Relaxed structures from a DFT study of interstitial H in amorphous Ga-Zn oxide (Ga:Zn = 1:2)

They can include metastable forms and reference structures, such as a clean host or a free molecule. Learned potentials proposed many of the starting structures, and made any amorphous part.

A periodic cell (Ga24HO84Zn48, charge +1), relaxed in r2SCAN:
157
Lattice="12.5606 0 0 0 12.5606 0 0 0 12.5606" pbc="T T T"
O 3.155 3.362 0.018
O 4.562 5.715 0.315
Zn 8.029 7.227 0.301
Zn 3.861 10.078 0.346
Zn 1.365 4.144 0.429
Zn 5.268 0.223 0.501
O 2.007 10.732 0.465
O 12.035 3.793 0.601
Ga 6.087 4.78 0.809
O 0.226 0.343 1.027
O 3.869 8.131 0.969
Ga 8.069 11.659 1.001
O 9.477 8.263 1.088
O 3.594 0.966 1.195
Zn 1.012 9.239 1.28
Zn 2.953 6.433 1.435
Ga 11.331 11.779 1.357
O 6.875 0.425 1.46
Zn 12.522 2.123 1.601
O 11.679 9.964 1.58
Zn 2.119 12.317 1.64
O 6.93 6.199 1.694
O 7.22 10.199 1.742
Ga 3.632 2.737 1.776
O 5.562 3.404 1.907
Zn 5.71 7.814 1.913
O 9.616 12.149 1.86
O 1.68 3.07 2.194
Zn 11.202 4.528 2.199
O 4.197 10.703 2.188
Zn 10.359 7.294 2.406
Zn 8.334 9.143 2.884
Ga 5.833 10.442 2.93
O 11.324 2.65 3.002
O 2.176 5.852 3.043
O 1.201 8.853 3.125
O 9.341 4.609 3.185
O 11.657 6.202 3.163
Zn 6.854 0.791 3.329
Zn 2.769 9.94 3.303
Zn 7.822 5.877 3.422
Zn 11.919 9.748 3.478
Zn 9.471 2.765 3.597
O 3.774 3.276 3.647
O 5.97 8.702 3.593
O 11.76 11.765 3.591
O 2.246 12.054 3.622
Ga 2.157 4.143 3.685
O 8.873 7.499 3.733
Ga 5.583 3.611 3.789
Zn 0.834 7.053 3.879
Zn 9.774 11.982 3.883
O 8.775 1.141 4.214
O 6.011 11.751 4.211
O 8.726 10.425 4.331
O 6.407 5.088 4.499
O 6.139 2.067 4.582
Ga 0.702 12.134 4.619
Zn 12.222 2.658 4.676
Zn 10.329 5.577 4.715
Zn 4.016 11.88 4.699
O 11.292 9.001 5.048
O 3.576 9.957 5.031
O 1.344 3.64 5.222
Zn 9.401 8.518 5.427
Zn 5.014 8.71 5.384
O 11.183 4.038 5.547
O 0.394 1.112 5.568
O 4.402 6.912 5.65
Zn 7.322 10.917 5.611
O 0.94 6.83 5.769
Zn 7.964 1.422 5.903
O 0.951 10.818 5.954
Zn 0.331 5.051 6.087
Ga 5.86 5.953 6.078
O 9.951 6.724 6.193
Zn 5.104 1.765 6.302
Ga 11.909 10.029 6.41
O 4.279 0.001 6.46
Zn 2.369 9.724 6.527
Zn 1.9 1.969 6.557
Zn 2.703 6.833 6.575
O 5.871 10.02 6.727
O 10.988 11.617 6.72
O 7.118 7.065 6.893
O 8.095 12.298 6.933
O 3.567 2.639 7.023
O 8.733 9.538 6.974
O 8.65 4.376 7.125
O 6.813 2.09 7.227
Zn 11.848 0.718 7.288
O 5.511 4.619 7.326
Zn 10.537 3.86 7.379
Zn 11.416 7.099 7.509
Ga 9.391 11.161 7.528
Ga 8.656 6.2 7.557
O 3.02 8.456 7.654
Ga 4.998 11.387 7.657
Zn 7.129 8.921 7.841
O 12.089 5.216 7.889
O 2.51 5.277 7.879
O 11.931 8.95 7.893
O 10.598 2.031 7.984
Ga 7.1 3.814 8.003
Ga 3.884 4.071 8.099
O 1.034 1.061 8.153
Zn 7.449 0.934 8.765
O 9.872 6.86 8.77
Ga 1.01 5.275 8.995
O 6.166 12.044 8.984
O 3.661 11.367 9.098
Zn 1.85 12.127 9.134
O 7.401 5.471 9.159
O 10.039 10.921 9.253
Zn 2.958 7.778 9.395
Ga 11.508 9.775 9.482
O 7.31 2.885 9.606
Zn 6.25 6.886 9.604
O 6.605 8.746 9.643
Zn 0.804 2.16 9.739
Ga 10.147 2.033 9.787
O 1.225 6.95 9.754
O 4.134 3.722 9.878
O 0.424 10.858 9.903
O 8.911 0.722 10.099
H 3.598 9.871 10.218
O 0.875 3.982 10.29
O 4.394 6.711 10.321
Ga 4.92 12.091 10.323
O 9.823 3.759 10.381
Ga 10.141 6.904 10.546
Ga 8.137 4.514 10.648
Zn 5.703 2.864 10.684
O 10.669 8.697 10.732
O 1.757 0.675 10.825
O 11.692 1.751 10.751
O 3.217 9.21 10.835
Ga 9.526 11.729 10.836
O 4.922 1.142 11.226
Zn 11.556 4.035 11.27
Zn 3.521 4.903 11.271
Zn 6.751 9.762 11.277
Zn 1.434 10.001 11.265
O 11.556 6.03 11.351
Zn 12.537 0.121 11.482
O 8.717 6.173 11.453
Ga 0.612 6.853 11.484
Zn 3.065 1.638 11.739
O 8.16 11.02 11.826
O 5.209 11.069 11.849
O 6.783 4.071 11.867
Ga 4.7 7.413 11.985
O 10.991 11.529 11.976
O 0.453 8.522 12.183
O 1.928 5.901 12.372
O 6.326 8.176 12.434
Zn 10.881 9.17 12.552

A periodic cell (Ga24HO84Zn48, charge +1), relaxed in HSE06:
157
Lattice="12.5606 0 0 0 12.5606 0 0 0 12.5606" pbc="T T T"
O 3.149 3.358 0.031
Zn 10.875 9.126 0.004
O 4.577 5.696 0.308
Zn 8.039 7.208 0.303
Zn 3.845 10.066 0.32
Zn 5.266 0.215 0.491
Zn 1.364 4.146 0.454
O 1.994 10.731 0.465
O 12.035 3.792 0.607
Ga 6.096 4.762 0.813
O 3.89 8.117 0.948
O 0.209 0.342 1.036
Ga 8.063 11.667 0.996
O 9.479 8.24 1.1
O 3.592 0.964 1.193
Zn 0.981 9.264 1.277
Ga 11.313 11.774 1.323
Zn 2.966 6.431 1.42
O 6.869 0.425 1.456
Zn 12.513 2.124 1.611
O 11.654 9.971 1.581
Zn 2.116 12.314 1.642
O 6.927 6.186 1.693
O 7.222 10.208 1.739
Ga 3.631 2.729 1.775
O 9.613 12.16 1.846
O 5.563 3.399 1.913
Zn 5.722 7.814 1.905
O 1.679 3.059 2.201
Zn 11.202 4.525 2.204
O 4.195 10.69 2.166
Zn 10.335 7.28 2.443
Zn 8.331 9.155 2.89
Ga 5.827 10.446 2.911
O 11.328 2.655 3.016
O 2.184 5.834 3.019
O 1.2 8.855 3.114
O 9.338 4.612 3.187
O 11.658 6.194 3.163
Zn 6.849 0.787 3.329
Zn 2.77 9.945 3.297
Zn 7.813 5.868 3.423
Zn 11.944 9.772 3.489
Zn 9.473 2.758 3.565
O 3.776 3.278 3.633
O 5.967 8.712 3.578
O 11.762 11.768 3.61
O 2.24 12.045 3.625
Ga 2.162 4.137 3.681
O 8.849 7.5 3.742
Ga 5.58 3.604 3.79
Zn 0.849 7.044 3.856
Zn 9.775 11.991 3.865
O 8.763 1.148 4.203
O 6.003 11.744 4.196
O 8.723 10.439 4.322
O 6.401 5.075 4.506
O 6.13 2.065 4.58
Ga 0.703 12.134 4.629
Zn 12.234 2.666 4.688
Zn 10.341 5.565 4.723
Zn 4.022 11.869 4.705
O 11.286 9.016 5.048
O 3.574 9.95 5.023
O 1.358 3.64 5.218
Zn 9.406 8.516 5.427
Zn 5.016 8.71 5.371
O 0.402 1.112 5.57
O 11.204 4.045 5.56
Zn 7.323 10.917 5.609
O 0.975 6.819 5.74
O 4.42 6.91 5.652
Zn 7.965 1.417 5.9
O 0.94 10.808 5.95
Zn 0.354 5.056 6.094
Ga 5.865 5.942 6.085
O 9.944 6.721 6.196
Zn 5.11 1.768 6.313
Ga 11.9 10.032 6.415
O 4.285 0.002 6.458
Zn 2.36 9.703 6.504
Zn 1.909 1.97 6.569
Zn 2.72 6.822 6.581
O 5.863 10.03 6.727
O 10.994 11.616 6.754
O 7.112 7.052 6.913
O 8.102 12.298 6.927
O 3.575 2.642 7.037
O 8.724 9.549 6.96
O 8.655 4.378 7.139
O 6.824 2.099 7.225
Zn 11.855 0.726 7.292
O 5.518 4.619 7.337
Zn 10.547 3.871 7.383
Zn 11.398 7.103 7.52
Ga 9.387 11.16 7.529
Ga 8.653 6.197 7.56
O 3.007 8.45 7.649
Ga 4.996 11.396 7.658
Zn 7.124 8.929 7.832
O 12.106 5.238 7.889
O 2.515 5.267 7.882
O 11.913 8.954 7.896
O 10.619 2.047 7.996
Ga 7.106 3.815 8.012
Ga 3.892 4.071 8.109
O 1.04 1.068 8.156
Zn 7.448 0.939 8.763
O 9.861 6.852 8.774
Ga 1.019 5.287 8.995
O 6.158 12.055 8.979
O 3.66 11.385 9.095
O 7.399 5.46 9.173
Zn 1.837 12.132 9.153
O 10.009 10.898 9.258
Zn 2.966 7.807 9.404
Ga 11.491 9.778 9.483
O 7.307 2.879 9.606
Zn 6.253 6.889 9.589
O 6.628 8.743 9.639
Zn 0.801 2.166 9.741
Ga 10.148 2.041 9.788
O 1.247 6.947 9.769
O 4.146 3.734 9.886
O 0.408 10.852 9.901
O 8.926 0.721 10.08
H 3.543 9.931 10.19
O 0.88 3.991 10.277
O 4.404 6.734 10.326
Ga 4.92 12.092 10.318
O 9.818 3.755 10.39
Ga 10.144 6.896 10.544
Zn 5.71 2.865 10.692
Ga 8.14 4.511 10.655
O 10.672 8.688 10.734
O 1.749 0.69 10.833
O 11.689 1.775 10.755
O 3.191 9.258 10.807
Ga 9.517 11.731 10.83
O 4.922 1.138 11.221
Zn 11.559 4.031 11.273
Zn 3.507 4.899 11.276
O 11.563 6.027 11.338
Zn 6.752 9.76 11.274
Zn 1.402 9.986 11.269
Zn 12.527 0.156 11.496
O 8.731 6.162 11.455
Ga 0.616 6.842 11.485
Zn 3.076 1.636 11.743
O 8.154 11.037 11.824
O 5.203 11.068 11.836
O 6.805 4.053 11.884
Ga 4.737 7.383 11.993
O 10.983 11.555 11.961
O 0.44 8.501 12.195
O 1.926 5.893 12.376
O 6.346 8.165 12.433

A periodic cell (Ga24O84Zn48), relaxed in r2SCAN:
156
Lattice="12.5606 0 0 0 12.5606 0 0 0 12.5606" pbc="T T T"
Zn 7.949 7.276 0.239
Zn 1.373 4.142 0.344
O 4.511 5.787 0.3
Zn 3.874 10.059 0.337
Zn 5.282 0.217 0.457
O 2.014 10.734 0.456
O 12.036 3.788 0.567
Ga 6.038 4.841 0.747
O 0.234 0.332 1.013
O 9.461 8.229 1.025
Ga 8.091 11.656 0.973
O 3.608 0.978 1.149
O 3.852 8.132 1.233
Zn 0.994 9.252 1.242
Ga 11.341 11.766 1.345
O 6.89 0.421 1.432
Zn 2.924 6.427 1.472
Zn 12.538 2.121 1.56
O 11.654 9.947 1.581
Zn 2.148 12.312 1.62
Ga 3.637 2.749 1.721
O 6.931 6.202 1.669
O 7.263 10.195 1.724
O 9.628 12.161 1.846
O 5.542 3.449 1.852
Zn 5.671 7.765 1.93
O 1.694 3.072 2.141
Zn 11.229 4.525 2.178
O 4.238 10.75 2.169
Zn 10.351 7.28 2.345
Zn 8.299 9.104 2.903
Ga 5.87 10.442 2.897
O 11.351 2.648 2.98
O 2.165 5.823 3.085
O 11.655 6.206 3.133
O 1.202 8.834 3.092
O 9.356 4.589 3.17
Zn 2.841 9.826 3.206
Zn 6.878 0.782 3.306
Zn 7.837 5.856 3.384
Zn 11.937 9.73 3.471
Zn 9.497 2.748 3.58
O 3.781 3.242 3.615
O 6.047 8.712 3.59
O 11.776 11.748 3.578
O 2.259 12.049 3.594
Ga 5.583 3.617 3.736
Ga 2.16 4.103 3.666
O 8.901 7.472 3.715
Zn 0.833 7.047 3.886
Zn 9.791 11.954 3.869
O 8.806 1.124 4.209
O 6.051 11.742 4.191
O 8.748 10.398 4.334
O 6.172 2.085 4.53
O 6.392 5.1 4.455
Zn 4.018 11.845 4.623
Ga 0.726 12.112 4.597
Zn 12.229 2.641 4.666
Zn 10.356 5.576 4.691
O 11.321 8.987 5.049
O 3.592 9.912 4.967
O 1.358 3.602 5.209
Zn 9.427 8.506 5.419
Zn 5.057 8.701 5.357
O 0.397 1.088 5.55
O 11.21 4.038 5.534
Zn 7.338 10.904 5.607
O 4.406 6.92 5.666
O 0.943 6.826 5.782
Zn 8.006 1.399 5.901
O 0.983 10.809 5.945
Zn 0.384 5.027 6.1
Ga 5.866 5.945 6.056
Zn 5.125 1.748 6.234
O 9.973 6.711 6.179
Ga 11.945 10.017 6.407
O 4.31 12.539 6.378
Zn 1.909 1.939 6.542
Zn 2.42 9.717 6.495
Zn 2.708 6.837 6.614
O 5.883 10.005 6.714
O 11.007 11.603 6.685
O 7.145 7.056 6.831
O 8.126 12.278 6.933
O 3.587 2.604 6.978
O 8.753 9.518 6.978
O 8.662 4.358 7.095
O 6.823 2.064 7.198
Zn 11.842 0.714 7.268
O 5.519 4.591 7.284
Zn 10.558 3.864 7.365
Ga 8.66 6.186 7.535
Zn 11.437 7.087 7.495
Ga 9.425 11.136 7.521
Ga 4.989 11.387 7.62
O 3.006 8.463 7.678
O 2.489 5.215 7.824
Zn 7.134 8.89 7.83
O 12.113 5.207 7.89
O 11.949 8.943 7.893
O 10.591 2.028 7.969
Ga 7.109 3.795 7.97
O 1.022 1.06 8.139
Ga 3.889 4.039 8.058
O 9.886 6.827 8.746
Zn 7.436 0.899 8.752
Ga 1.039 5.287 9.002
O 3.638 11.405 9.014
O 6.158 12.007 8.963
O 7.412 5.461 9.115
Zn 1.842 12.119 9.12
O 10.132 10.96 9.232
Zn 3.059 7.912 9.464
Ga 11.565 9.765 9.498
O 7.314 2.87 9.577
O 6.7 8.703 9.647
Zn 0.788 2.154 9.736
Zn 6.263 6.857 9.688
Ga 10.144 2.012 9.777
O 4.115 3.669 9.834
O 1.298 6.953 9.752
O 0.518 10.782 9.946
O 8.902 0.703 10.085
O 0.854 3.98 10.29
O 4.428 6.633 10.298
Ga 4.876 12.021 10.286
O 9.811 3.734 10.39
Ga 10.119 6.918 10.527
Zn 5.697 2.832 10.638
Ga 8.125 4.512 10.618
O 11.686 1.692 10.727
O 10.626 8.713 10.695
O 1.761 0.681 10.804
Ga 9.541 11.711 10.818
O 4.926 1.107 11.17
Zn 11.542 4.067 11.245
Zn 3.614 4.935 11.223
O 3.319 8.886 11.185
Zn 1.625 9.871 11.222
O 11.555 6.053 11.305
Zn 6.72 9.748 11.272
O 8.687 6.182 11.423
Zn 0.009 0.069 11.471
Ga 0.621 6.873 11.464
Zn 3.091 1.654 11.679
O 6.729 4.103 11.81
O 8.172 11.004 11.802
O 5.221 11.074 11.84
Ga 4.485 7.558 11.967
O 11.001 11.507 11.965
O 0.391 8.54 12.152
O 1.889 5.932 12.408
O 6.216 8.185 12.418
O 3.175 3.381 12.518
Zn 10.883 9.155 12.527

A periodic cell (Ga24HO84Zn48, charge -1), relaxed in r2SCAN:
157
Lattice="12.5606 0 0 0 12.5606 0 0 0 12.5606" pbc="T T T"
O 3.115 3.383 0.092
O 4.582 5.774 0.197
O 3.319 8.31 0.16
Zn 5.385 0.28 0.345
Zn 7.903 7.362 0.32
Zn 3.908 10.143 0.322
O 2.045 10.847 0.287
O 12.075 3.774 0.607
Zn 1.391 4.291 0.785
Ga 6.063 4.829 0.755
O 0.225 0.278 0.961
O 9.482 8.293 0.99
Ga 8.104 11.612 1.005
O 3.711 0.902 1.144
Zn 1.157 9.312 1.131
Zn 2.959 6.599 1.318
O 6.934 0.426 1.4
Ga 11.364 11.722 1.375
Zn 12.528 2.055 1.522
O 11.755 9.919 1.559
Zn 2.158 12.289 1.627
O 6.926 6.178 1.734
O 7.279 10.145 1.734
Ga 3.655 2.654 1.772
O 5.581 3.425 1.851
O 9.644 12.101 1.875
Zn 11.202 4.477 2.188
O 4.178 10.418 2.222
O 1.724 2.671 2.268
Zn 10.396 7.34 2.259
O 1.701 5.362 2.549
O 3.782 7.239 2.883
O 1.229 8.694 2.94
Ga 5.852 10.283 2.873
O 11.357 2.583 2.974
Zn 5.608 7.075 2.991
Zn 8.269 9.055 2.965
O 11.577 6.189 3.093
O 9.377 4.473 3.176
Zn 6.836 0.771 3.279
Zn 7.992 5.77 3.334
Zn 3.153 9.008 3.257
Zn 9.505 2.632 3.54
Zn 12.115 9.664 3.45
O 3.806 3.327 3.615
Ga 2.077 3.931 3.633
Zn 0.903 6.857 3.573
O 11.808 11.712 3.551
O 2.271 12.27 3.571
Ga 5.608 3.668 3.711
O 8.979 7.419 3.704
O 6.248 8.723 3.844
Zn 9.835 11.891 3.887
O 6.016 11.706 4.066
O 8.788 1.045 4.202
O 6.339 5.257 4.359
O 8.77 10.363 4.374
O 6.215 2.145 4.507
Zn 3.946 11.775 4.474
Ga 0.75 12.169 4.551
Zn 12.201 2.636 4.675
Zn 10.393 5.652 4.688
O 3.585 9.88 4.935
O 11.368 9.028 5.037
O 1.368 3.559 5.252
Zn 9.482 8.54 5.398
O 11.22 4.082 5.505
O 1.145 6.702 5.451
Zn 5.085 8.796 5.545
Zn 7.292 10.971 5.498
O 0.356 1.097 5.559
O 4.511 6.983 5.722
Zn 8 1.403 5.883
O 0.971 10.871 5.915
Zn 0.383 5.077 6.021
Ga 5.931 5.976 6.093
O 4.358 0.01 6.213
Zn 5.131 1.792 6.201
O 9.991 6.753 6.215
Zn 2.365 9.728 6.413
Ga 11.932 10.087 6.392
Zn 2.747 6.823 6.494
Zn 1.909 1.977 6.551
O 5.935 10.117 6.736
O 10.985 11.66 6.687
O 7.178 7.09 6.881
O 8.085 12.269 6.878
O 8.886 9.487 7.019
O 3.614 2.583 7.071
O 8.669 4.41 7.105
O 6.848 2.104 7.181
Zn 11.831 0.764 7.268
Zn 10.579 3.92 7.341
O 5.541 4.596 7.262
Ga 9.398 11.171 7.498
Ga 8.686 6.226 7.576
Zn 11.391 7.175 7.583
O 2.94 8.445 7.558
Ga 5.006 11.527 7.552
O 2.503 5.24 7.766
O 12.127 5.314 7.801
Zn 7.222 8.989 7.789
O 11.957 9.018 7.899
O 10.599 2.101 7.983
Ga 7.129 3.829 7.982
O 1.008 1.115 8.127
Ga 3.896 4.08 8.072
Zn 7.436 0.986 8.785
O 9.897 6.802 8.825
Ga 1.043 5.32 8.925
O 3.63 11.562 8.898
O 6.141 12.123 8.935
Zn 1.811 12.168 9.099
O 7.397 5.505 9.153
O 10.053 11.01 9.231
Zn 2.931 8.031 9.394
Ga 11.507 9.848 9.493
O 7.301 2.915 9.582
Zn 6.241 6.963 9.571
O 6.705 8.804 9.557
O 1.262 6.978 9.695
Ga 10.173 2.072 9.801
Zn 0.784 2.17 9.756
O 4.128 3.843 9.876
O 0.393 10.952 9.95
O 8.909 0.776 10.092
O 0.806 4.016 10.181
O 4.387 6.913 10.19
Ga 4.822 12.132 10.221
H 2.942 9.47 10.264
O 9.843 3.787 10.434
Ga 10.115 6.953 10.613
O 11.693 1.673 10.745
Zn 5.682 2.938 10.655
Ga 8.154 4.577 10.658
O 10.601 8.754 10.679
O 1.782 0.728 10.789
Ga 9.513 11.773 10.83
O 4.904 1.196 11.14
Zn 1.635 9.915 11.1
Zn 6.738 9.818 11.185
Zn 11.62 4.118 11.284
Zn 3.404 4.93 11.292
Zn 0.012 0.011 11.441
O 11.568 6.104 11.383
Ga 0.651 6.91 11.434
O 8.692 6.213 11.512
O 5.165 11.113 11.736
Zn 3.051 1.67 11.77
O 8.116 11.087 11.79
O 6.805 4.074 11.855
Ga 4.723 7.466 11.932
O 0.434 8.614 12.036
O 10.944 11.473 11.982
O 1.905 5.879 12.305
O 6.32 8.246 12.267
Zn 10.926 9.236 12.494

A periodic cell (Ga24HO84Zn48, charge -1), relaxed in HSE06:
157
Lattice="12.5606 0 0 0 12.5606 0 0 0 12.5606" pbc="T T T"
O 3.109 3.381 0.096
O 3.333 8.306 0.149
O 4.594 5.773 0.183
Zn 5.384 0.282 0.34
Zn 7.906 7.349 0.314
Zn 3.9 10.14 0.321
O 2.04 10.843 0.299
O 12.076 3.775 0.608
Zn 1.388 4.298 0.791
Ga 6.064 4.825 0.752
O 0.211 0.276 0.966
O 9.48 8.281 0.988
Ga 8.099 11.623 1.006
O 3.709 0.908 1.143
Zn 1.127 9.323 1.132
Zn 2.972 6.602 1.306
O 6.929 0.43 1.401
Ga 11.354 11.718 1.362
Zn 12.526 2.057 1.525
O 11.737 9.923 1.567
Zn 2.158 12.292 1.636
O 6.92 6.171 1.734
O 7.28 10.16 1.738
Ga 3.65 2.658 1.768
O 5.578 3.43 1.849
O 9.643 12.115 1.863
Zn 11.195 4.472 2.186
O 4.186 10.42 2.217
O 1.721 2.674 2.267
Zn 10.379 7.337 2.275
O 1.71 5.362 2.546
O 3.784 7.243 2.875
O 1.228 8.697 2.937
Ga 5.853 10.292 2.872
O 11.356 2.583 2.977
Zn 5.607 7.081 2.99
Zn 8.258 9.062 2.974
O 11.575 6.183 3.086
O 9.37 4.472 3.17
Zn 3.156 9.012 3.243
Zn 6.83 0.77 3.285
Zn 7.984 5.763 3.331
Zn 9.503 2.625 3.508
Zn 12.135 9.685 3.464
O 3.804 3.338 3.594
Ga 2.08 3.934 3.625
Zn 0.903 6.855 3.566
O 11.809 11.715 3.562
O 2.264 12.271 3.582
Ga 5.603 3.669 3.705
O 8.967 7.417 3.703
O 6.245 8.732 3.836
Zn 9.83 11.897 3.871
O 6.014 11.705 4.068
O 8.777 1.053 4.196
O 6.334 5.25 4.363
O 8.771 10.37 4.366
O 6.201 2.152 4.501
Zn 3.944 11.773 4.487
Ga 0.745 12.175 4.561
Zn 12.207 2.641 4.675
Zn 10.401 5.646 4.686
O 3.584 9.877 4.928
O 11.368 9.04 5.041
O 1.374 3.555 5.238
O 1.16 6.686 5.438
Zn 9.489 8.539 5.395
O 11.23 4.084 5.508
Zn 5.082 8.798 5.538
Zn 7.296 10.966 5.502
O 0.353 1.1 5.563
O 4.524 6.982 5.729
Zn 8.009 1.396 5.889
O 0.961 10.865 5.91
Zn 0.399 5.069 6.026
Ga 5.934 5.97 6.097
O 4.366 0.012 6.221
Zn 5.137 1.796 6.208
O 9.986 6.748 6.212
Zn 2.36 9.719 6.393
Ga 11.926 10.091 6.398
Zn 2.755 6.813 6.494
Zn 1.913 1.982 6.556
O 5.926 10.119 6.739
O 10.991 11.66 6.717
O 7.176 7.076 6.895
O 8.094 12.266 6.877
O 8.875 9.5 7.004
O 3.619 2.596 7.067
O 8.672 4.411 7.115
O 6.858 2.112 7.179
Zn 11.839 0.771 7.276
Zn 10.585 3.925 7.339
O 5.547 4.598 7.273
O 2.919 8.439 7.55
Ga 9.399 11.169 7.503
Ga 8.688 6.222 7.575
Zn 11.381 7.177 7.582
Ga 5.009 11.53 7.557
O 2.505 5.231 7.774
O 12.137 5.324 7.797
Zn 7.218 8.991 7.781
O 11.944 9.024 7.902
O 10.613 2.112 7.994
Ga 7.135 3.831 7.988
O 1.019 1.118 8.128
Ga 3.902 4.081 8.077
Zn 7.432 0.992 8.788
O 9.894 6.795 8.823
Ga 1.043 5.322 8.925
O 3.636 11.566 8.902
O 6.138 12.129 8.934
Zn 1.814 12.175 9.114
O 7.402 5.495 9.164
O 10.036 10.993 9.238
Zn 2.939 8.026 9.385
Ga 11.5 9.849 9.495
O 7.297 2.911 9.581
Zn 6.258 6.97 9.567
O 6.732 8.806 9.556
O 1.272 6.97 9.704
Ga 10.172 2.072 9.805
Zn 0.774 2.164 9.762
O 4.132 3.844 9.877
O 0.389 10.947 9.953
O 8.918 0.771 10.082
O 0.792 4.015 10.166
O 4.405 6.925 10.181
Ga 4.827 12.129 10.22
H 2.939 9.474 10.27
O 9.838 3.774 10.451
Ga 10.118 6.951 10.607
O 11.686 1.661 10.742
Zn 5.686 2.941 10.657
Ga 8.158 4.573 10.663
O 10.61 8.746 10.677
O 1.779 0.735 10.796
Ga 9.509 11.771 10.829
O 4.906 1.192 11.135
Zn 1.617 9.905 11.11
Zn 6.743 9.817 11.187
Zn 11.618 4.124 11.287
Zn 3.405 4.923 11.3
Zn 0.007 0.013 11.446
O 11.57 6.107 11.374
Ga 0.653 6.905 11.433
O 8.703 6.207 11.507
O 5.161 11.113 11.731
Zn 3.062 1.665 11.772
O 8.114 11.101 11.795
O 6.817 4.067 11.864
Ga 4.73 7.464 11.922
O 0.429 8.6 12.046
O 10.936 11.468 11.979
O 1.903 5.877 12.302
O 6.327 8.236 12.254
Zn 10.912 9.227 12.498

A periodic cell (Ga24HO84Zn48, charge +1), relaxed in r2SCAN:
157
Lattice="12.5606 0 0 0 12.5606 0 0 0 12.5606" pbc="T T T"
O 4.504 5.942 0.252
Zn 7.966 7.252 0.273
Zn 1.331 4.162 0.362
O 2.032 10.689 0.512
O 12.012 3.772 0.585
Zn 3.81 9.863 0.576
Ga 5.99 4.883 0.736
Zn 5.178 0.222 0.756
O 0.26 0.356 1.032
O 9.482 8.191 1.037
Ga 8.133 11.736 0.959
O 3.488 1.078 1.185
Zn 0.952 9.284 1.338
Ga 11.355 11.798 1.334
O 6.94 0.503 1.423
Zn 2.889 6.462 1.441
Zn 0.003 2.132 1.628
O 11.618 9.977 1.588
O 6.91 6.213 1.677
O 7.392 10.233 1.706
Zn 2.152 12.277 1.676
Ga 3.568 2.827 1.775
O 3.752 8.209 1.781
O 4.599 11.126 1.767
O 9.663 12.247 1.838
O 5.452 3.545 1.862
Zn 5.685 7.756 1.977
O 1.659 3.18 2.183
Zn 11.193 4.495 2.186
Zn 10.326 7.245 2.384
Ga 5.955 10.524 2.818
Zn 8.358 9.144 2.917
O 11.339 2.642 3.015
O 2.182 5.895 3.122
O 1.078 8.747 3.149
O 9.315 4.581 3.178
O 11.604 6.151 3.172
Zn 6.912 0.812 3.316
Zn 7.82 5.861 3.401
Zn 2.975 8.942 3.386
Zn 11.894 9.762 3.499
Zn 9.477 2.741 3.576
O 6.044 8.817 3.568
O 11.805 11.764 3.583
O 2.29 12.213 3.606
O 3.754 3.283 3.673
Ga 2.152 4.18 3.725
O 8.866 7.488 3.734
Ga 5.555 3.659 3.751
Zn 0.706 6.978 3.934
Zn 9.826 11.988 3.864
O 8.808 1.124 4.226
O 6.053 11.764 4.174
O 8.783 10.437 4.348
O 6.17 2.123 4.502
O 6.367 5.14 4.476
Zn 3.974 11.805 4.511
Ga 0.767 12.129 4.594
Zn 12.235 2.646 4.693
Zn 10.303 5.533 4.724
O 3.591 9.856 4.878
O 11.313 8.977 5.072
O 1.355 3.62 5.248
Zn 9.428 8.517 5.436
Zn 5.147 8.759 5.389
O 0.403 1.092 5.569
O 11.209 4.038 5.56
O 4.409 6.987 5.647
Zn 7.357 10.965 5.592
O 0.938 6.82 5.826
Zn 8.043 1.43 5.922
O 1.008 10.804 5.927
Zn 0.369 5.019 6.146
Ga 5.829 5.959 6.078
Zn 5.111 1.74 6.18
O 9.932 6.708 6.186
O 4.26 12.535 6.272
Ga 11.973 10.014 6.412
Zn 1.931 1.917 6.542
Zn 2.445 9.733 6.476
Zn 2.716 6.853 6.62
O 5.896 10.061 6.715
O 11.042 11.6 6.7
O 8.165 12.301 6.943
O 3.6 2.587 7.007
O 7.069 7.05 6.968
O 8.753 9.537 6.982
O 8.644 4.345 7.068
O 6.807 2.077 7.166
Zn 11.851 0.729 7.267
O 5.497 4.624 7.329
Zn 10.537 3.859 7.375
Ga 8.654 6.167 7.549
Zn 11.416 7.087 7.497
Ga 9.457 11.146 7.521
Ga 4.955 11.459 7.559
O 3.036 8.498 7.68
O 2.51 5.245 7.864
O 12.095 5.211 7.928
O 11.953 8.928 7.889
Zn 7.151 8.97 7.855
O 10.578 2.025 7.962
Ga 7.096 3.777 7.972
Ga 3.879 4.02 8.092
O 1.019 1.076 8.159
Zn 7.478 0.93 8.729
O 9.867 6.845 8.756
O 6.123 12.124 8.876
Ga 1.033 5.309 9.012
O 3.615 11.477 8.96
O 7.448 5.402 9.107
Zn 1.793 12.112 9.134
O 10.149 10.931 9.24
Zn 6.229 6.8 9.362
Zn 2.991 7.88 9.442
Ga 11.586 9.736 9.502
O 7.264 2.839 9.591
O 6.676 8.638 9.645
Zn 0.848 2.203 9.725
Ga 10.151 2.039 9.77
O 1.267 6.986 9.775
O 4.103 3.618 9.869
O 0.582 10.692 9.923
O 8.937 0.71 10.069
O 4.432 6.589 10.114
Ga 4.863 12.149 10.195
O 0.925 4.017 10.319
O 9.784 3.748 10.39
Ga 10.111 6.897 10.536
Ga 8.1 4.504 10.643
O 11.712 1.819 10.728
Zn 5.678 2.776 10.698
O 10.657 8.691 10.722
O 1.768 0.706 10.818
Ga 9.583 11.731 10.806
H 4.493 10.019 11.015
Zn 3.514 4.911 11.203
Zn 6.899 9.689 11.232
O 4.949 1.012 11.346
Zn 11.539 4.026 11.256
O 11.548 6.024 11.309
O 3.388 8.794 11.332
Zn 1.59 9.876 11.31
O 8.668 6.179 11.435
O 5.103 10.72 11.375
Zn 0.008 0.219 11.529
Ga 0.591 6.873 11.489
Ga 4.698 7.48 11.717
Zn 3.079 1.654 11.767
O 6.677 4.123 11.814
O 8.177 11.053 11.781
O 11.044 11.587 11.947
O 0.412 8.525 12.226
O 1.889 5.939 12.403
O 3.158 3.436 12.543
O 6.197 8.238 12.491
Zn 10.903 9.108 12.557
